Relaxed structures: P63/mmc Ti(0001) on Pnma ScAlO3(110)

6 cells of Ti(0001) on 1 of ScAlO3(110), with [1-100] along [001]; the film is strained by +1.0% and −2.9% in the plane and +0.5% along its normal. The learned potential PET-MAD placed the film on the substrate, for up to three pairs of terminations. DFT then relaxed up to 6 Å on each side of the interface, with the rest of the substrate held and the rest of the film rigid, and the same atoms of each slab alone.

The interface (Al18O54Sc18Ti30), relaxed in r2SCAN+rVV10:
120
Lattice="4.9255 0 0 0 8.8816 0 0 0 43.2" pbc="T T F"
O 1.853 6.829 6.748
Sc 0.083 6.394 7.242
O 4.201 8.263 7.192
O 3.869 4.434 7.338
Al 2.651 7.757 8
Al 0.103 3.493 8.233
O 1.282 2.21 8.345
Sc 0.035 0.516 8.72
O 0.82 5.021 8.85
O 3.518 6.539 9.059
O 1.039 7.615 9.114
O 2.977 0.311 9.192
Sc 2.766 4.671 9.156
O 3.895 2.799 9.449
Al 2.361 1.868 10.014
Al 0.09 6.303 10.125
O 0.885 0.933 10.658
O 1.83 3.464 10.853
Sc 2.368 8.005 10.877
O 4.013 4.973 11.069
O 1.533 6.104 11.232
O 4.342 7.624 11.324
Sc 4.799 3.058 11.44
O 3.37 1.282 11.615
Al 2.453 4.769 12.15
Al 4.916 0.327 12.193
O 1.522 8.266 12.754
Sc 0.104 6.443 12.947
O 0.585 1.919 13.06
O 3.404 3.487 13.22
O 0.941 4.528 13.265
O 3.048 6.096 13.424
Sc 2.567 1.573 13.538
O 3.984 8.63 13.731
Al 0 3.24 14.299
Al 2.463 7.68 14.299
O 0.941 6.73 14.866
Sc 2.359 4.907 15.059
O 1.878 0.383 15.173
O 3.984 1.951 15.332
O 1.522 2.992 15.377
O 4.34 4.56 15.537
Sc 4.822 0.036 15.65
O 3.404 7.094 15.843
Al 2.463 1.703 16.411
Al 0 6.144 16.411
O 1.522 5.194 16.979
Sc 0.104 3.37 17.172
O 0.585 7.729 17.285
O 3.404 0.415 17.444
O 0.941 1.456 17.49
O 3.048 3.023 17.649
Sc 2.567 7.382 17.762
O 3.984 5.558 17.956
Al 0 0.167 18.523
Al 2.463 4.608 18.523
O 0.941 3.658 19.091
Sc 2.359 1.834 19.284
O 1.878 6.193 19.397
O 3.984 7.76 19.557
O 1.522 8.802 19.602
O 4.34 1.488 19.761
Sc 4.822 5.846 19.875
O 3.404 4.022 20.068
Al 4.924 3.075 20.643
Al 2.47 7.517 20.625
O 1.53 2.136 21.224
Sc 0.115 0.328 21.406
O 0.598 4.659 21.495
O 3.403 6.192 21.642
O 0.945 7.28 21.712
O 3.064 8.84 21.863
Sc 2.562 4.271 22.001
O 3.987 2.521 22.206
Al 0 5.966 22.671
Al 2.501 1.542 22.811
O 0.991 0.591 23.339
Sc 2.337 7.66 23.474
O 1.869 3.102 23.703
O 3.992 4.674 23.826
O 1.551 5.688 23.774
O 4.293 7.308 23.892
Sc 4.778 2.727 24.228
O 3.504 0.994 24.289
Al 4.906 8.856 24.777
Al 2.434 4.422 24.89
Sc 0.086 6.052 25.335
O 1.464 7.79 25.306
O 0.871 4.173 26.004
O 3.149 5.544 26.257
Ti 1.358 8.358 27.136
Ti 1.5 2.468 27.192
Ti 4.013 1.06 27.272
Ti 4.059 3.962 27.361
Ti 1.553 5.396 27.68
Ti 3.965 6.92 27.718
Ti 2.291 0.979 29.477
Ti 4.783 2.485 29.583
Ti 2.301 3.808 29.592
Ti 2.153 7.054 29.707
Ti 4.763 8.529 29.685
Ti 4.601 5.368 29.766
Ti 3.979 0.999 31.976
Ti 1.516 2.479 31.976
Ti 3.979 3.959 31.976
Ti 1.516 5.439 31.976
Ti 3.979 6.92 31.976
Ti 1.516 8.4 31.976
Ti 2.256 0.994 34.346
Ti 4.718 2.474 34.346
Ti 2.256 3.954 34.346
Ti 4.718 5.435 34.346
Ti 2.256 6.915 34.346
Ti 4.718 8.395 34.346
Ti 3.952 0.993 36.529
Ti 1.489 2.474 36.529
Ti 3.952 3.954 36.529
Ti 1.489 5.434 36.529
Ti 3.952 6.914 36.529
Ti 1.489 8.395 36.529

The strained slab of P63/mmc Ti(0001) alone (Ti30), relaxed in r2SCAN+rVV10:
30
Lattice="4.9255 0 0 0 8.8816 0 0 0 22.4" pbc="T T F"
Ti 3.861 1.022 6.668
Ti 1.399 2.503 6.672
Ti 3.861 3.983 6.667
Ti 1.399 5.464 6.668
Ti 3.861 6.944 6.669
Ti 1.399 8.425 6.666
Ti 2.137 1.021 8.832
Ti 4.598 2.504 8.831
Ti 2.138 3.986 8.832
Ti 4.6 5.463 8.831
Ti 2.136 6.945 8.831
Ti 4.601 8.425 8.831
Ti 3.868 1.024 11.2
Ti 1.405 2.505 11.2
Ti 3.868 3.985 11.2
Ti 1.405 5.465 11.2
Ti 3.868 6.945 11.2
Ti 1.405 8.425 11.2
Ti 2.144 1.02 13.571
Ti 4.607 2.5 13.571
Ti 2.144 3.98 13.571
Ti 4.607 5.46 13.571
Ti 2.144 6.941 13.571
Ti 4.607 8.421 13.571
Ti 3.841 1.019 15.753
Ti 1.378 2.499 15.753
Ti 3.841 3.979 15.753
Ti 1.378 5.46 15.753
Ti 3.841 6.94 15.753
Ti 1.378 8.42 15.753

The interface (Al18O54Sc18Ti30), relaxed in r2SCAN+rVV10:
120
Lattice="4.9255 0 0 0 8.8816 0 0 0 43.2" pbc="T T F"
O 2.222 8.846 6.766
Sc 2.658 1.879 6.949
O 4.632 1.795 7.111
O 3.269 3.928 7.383
Al 4.838 3.369 8.105
Al 2.444 7.834 8.135
O 1.549 2.369 8.6
O 0.601 4.911 8.738
Sc 0.146 0.689 8.833
O 3.297 6.521 8.942
O 0.899 7.657 9.004
O 3.107 0.279 9.224
Sc 2.523 4.582 9.159
O 4.035 2.71 9.604
Al 4.898 6.27 9.913
Al 2.482 1.861 10.186
O 0.993 0.883 10.692
O 1.874 3.455 10.944
Sc 2.352 7.919 10.896
O 3.973 5.014 11.05
O 1.473 6.071 11.133
O 4.327 7.622 11.287
Sc 4.834 3.153 11.474
O 3.418 1.281 11.666
Al 2.46 4.788 12.139
Al 4.923 0.325 12.194
O 1.522 8.266 12.749
Sc 0.104 6.443 12.942
O 0.585 1.919 13.055
O 3.404 3.487 13.214
O 0.941 4.528 13.26
O 3.048 6.096 13.419
Sc 2.567 1.573 13.532
O 3.984 8.63 13.726
Al 0 3.24 14.293
Al 2.463 7.68 14.293
O 0.941 6.73 14.861
Sc 2.359 4.907 15.054
O 1.878 0.383 15.168
O 3.984 1.951 15.327
O 1.522 2.992 15.372
O 4.34 4.56 15.531
Sc 4.822 0.036 15.645
O 3.404 7.094 15.838
Al 2.463 1.703 16.406
Al 0 6.144 16.406
O 1.522 5.194 16.973
Sc 0.104 3.37 17.167
O 0.585 7.729 17.28
O 3.404 0.415 17.439
O 0.941 1.456 17.485
O 3.048 3.023 17.644
Sc 2.567 7.382 17.757
O 3.984 5.558 17.95
Al 0 0.167 18.518
Al 2.463 4.608 18.518
O 0.941 3.658 19.086
Sc 2.359 1.834 19.279
O 1.878 6.193 19.392
O 3.984 7.76 19.551
O 1.522 8.802 19.597
O 4.34 1.488 19.756
Sc 4.822 5.846 19.869
O 3.404 4.022 20.063
Al 4.919 3.091 20.629
Al 2.47 7.505 20.616
O 1.502 2.086 21.212
Sc 0.14 0.286 21.403
O 0.593 4.661 21.503
O 3.423 6.228 21.652
O 0.953 7.3 21.702
O 3.083 8.826 21.817
Sc 2.567 4.35 22.018
O 3.987 2.567 22.147
Al 2.563 1.528 22.607
Al 4.917 5.967 22.815
O 1.207 0.509 23.502
Sc 2.403 7.569 23.473
O 1.861 3.033 23.741
O 1.59 5.708 23.658
O 3.901 4.677 23.758
O 4.344 7.312 23.92
O 3.752 1.044 24.055
Sc 4.766 2.908 24.199
Al 2.383 4.645 24.889
Al 4.895 8.683 24.867
Sc 2.288 1.375 25.322
O 1.8 8.15 25.635
O 3.113 3.206 26.017
O 0.491 1.948 26.056
Ti 1.291 6.279 27.087
Ti 1.321 3.384 27.324
Ti 3.731 4.828 27.282
Ti 3.413 7.972 27.278
Ti 0.943 0.222 27.431
Ti 3.825 1.901 27.494
Ti 4.495 6.4 29.387
Ti 1.905 1.862 29.529
Ti 1.997 4.918 29.53
Ti 4.44 3.453 29.587
Ti 1.945 7.774 29.639
Ti 4.389 0.386 29.71
Ti 1.221 0.424 31.919
Ti 3.684 1.905 31.919
Ti 1.221 3.385 31.919
Ti 3.684 4.865 31.919
Ti 1.221 6.345 31.919
Ti 3.684 7.825 31.919
Ti 4.423 0.42 34.289
Ti 1.96 1.9 34.289
Ti 4.423 3.38 34.289
Ti 1.96 4.86 34.289
Ti 4.423 6.341 34.289
Ti 1.96 7.821 34.289
Ti 1.194 0.419 36.471
Ti 3.657 1.899 36.471
Ti 1.194 3.379 36.471
Ti 3.657 4.86 36.471
Ti 1.194 6.34 36.471
Ti 3.657 7.82 36.471
